Relaxed crystal structures

TbNi(SO4)(OH)3 (Pnma), relaxed in r2SCAN+U:
{"group": "Pnma", "cell": {"a": 6.993, "b": 7.228, "c": 10.315}, "sites": [["Tb", "4c", 0.2403, 0.25, 0.1967], ["Ni", "4a", 0, 0, 0], ["H", "4c", 0.2291, 0.25, 0.925], ["H", "8d", 0.0227, 0.0498, 0.7629], ["S", "4c", 0.1205, 0.25, 0.5541], ["O", "4c", 0.0525, 0.25, 0.4171], ["O", "4c", 0.1264, 0.25, 0.9886], ["O", "4c", 0.4607, 0.25, 0.8535], ["O", "8d", 0.0461, 0.5657, 0.8085], ["O", "8d", 0.237, 0.0815, 0.576]]}

SrLaNiRuO6 (Pc), relaxed in r2SCAN+U:
{"group": "Pc", "cell": {"a": 5.558, "b": 5.57, "c": 9.639, "beta": 125.3}, "sites": [["Sr", "2a", 0, 0.2232, 0], ["La", "2a", 0.488, 0.2863, 0.4989], ["Ni", "2a", 0.2438, 0.2465, 0.7498], ["Ru", "2a", 0.7447, 0.2473, 0.2499], ["O", "2a", 0.0657, 0.044, 0.2889], ["O", "2a", 0.4433, 0.4654, 0.2195], ["O", "2a", 0.5051, 0.0336, 0.7123], ["O", "2a", 0.56, 0.2624, 0.0064], ["O", "2a", 0.9174, 0.2407, 0.494], ["O", "2a", 0.9932, 0.478, 0.7823]]}
